CsRbNa4Cu2S4 (Cmmm)

CsRbNa4Cu2S4 was modelled from CsNa2CuS2 (I4mm; itself a constructed crystal) by replacing 50% of the Cs by Rb in an ordered pattern.

We optimised the atoms and lattice with plane-wave r2SCAN in our DFT code, keeping the symmetry. We then ran G0W0@r2SCAN (VASP) on the result. For comparison we relaxed it with PBEsol (our DFT code).

Computing times, on virtual CPUs of a shared AMD EPYC server
Method | k-points | One run
r2SCAN (our DFT code) | 4×4×4 | 62 s on 1 CPU
PBEsol (our DFT code) | 4×4×4 | 53 s on 1 CPU
r2SCAN+D4 (our DFT code) | 4×4×4 | 2.7 min on 1 CPU
HSE06 (VASP) | 2×2×2 | not given
DD-RSH-CAM (VASP) | 2×2×2 | not given
G0W0@r2SCAN (VASP) | 2×2×2 | not given
evGW0@r2SCAN (VASP) | 2×2×2 | not given
G0W0+BSE (VASP) | 4×4×4 | not given
One run is the wall time to compute the 12-atom cell from scratch, at fixed geometry with those k-points, plus any analysis of its bands, orbitals and charges, which differs between methods. One run of DD-RSH-CAM (VASP) leaves out the run for its permittivity. The time of a method with +BSE in its name includes its semilocal bands and screening, but not the run whose gap it borrows.

A machine-learned potential finds that this structure, once disturbed, distorts and gains at least 7 meV per atom. The G0W0@r2SCAN gap is rough, as its basis and k-mesh aren't fully converged. The formation energy's elemental references include the S8 molecule.

Band gap (eV): r2SCAN gives 2.41, G0W0@r2SCAN gives 3.63, PBEsol gives 1.91
Formation energy (eV/atom): r2SCAN gives −1.077, PBEsol gives −0.894
Volume per atom (Å³): r2SCAN gives 27.40, PBEsol gives 27.02
Harmonic-mean electron mass (m_e): r2SCAN gives 0.380, PBEsol gives 0.360

In r2SCAN the gap is indirect; the valence edge is mainly S p and Cu d. The self-consistent evGW0@r2SCAN in the program VASP gives a band gap of 3.93 eV. Excitons were added by the Bethe-Salpeter equation (G0W0+BSE, in VASP), on r2SCAN bands moved rigidly to the gap of G0W0@r2SCAN. A supercell's folded zone can make an indirect gap and its exciton count as direct. In tests, such excitons' binding energies lay 10 to 90% above those of published calculations. The ions are held still. In a polar crystal their screening weakens the real binding, at times severalfold if it is well under 1 eV. The equation's k-mesh and limited bands can put its refractive index 5% off, or 10% near the absorption edge. Too narrow a borrowed gap puts the excitons too low by as much, and an index too high. In G0W0+BSE, the lowest direct exciton's binding energy is 0.73 eV and the mean refractive index at 589 nm is 2.05. The binding energy counts from the smallest direct gap, and that exciton is dark or weak.

At 0 K, r2SCAN finds a vibration that is very soft or unstable, though local-orbital LDA in the program SIESTA finds no imaginary vibration at the zone centre.

{"space_group": "Cmmm (No. 65)", "abc_angstrom": [6.931, 13.687, 6.931], "angles": [90, 90, 90], "sites": [["Na", "8m", 0.25, 0.25, 0.2498], ["S", "4i", 0, 0.1538, 0], ["S", "4j", 0, 0.3461, 0.5], ["Cu", "2a", 0, 0, 0], ["Cu", "2c", 0, 0.5, 0.5], ["Rb", "2b", 0, 0.5, 0], ["Cs", "2d", 0, 0, 0.5]]}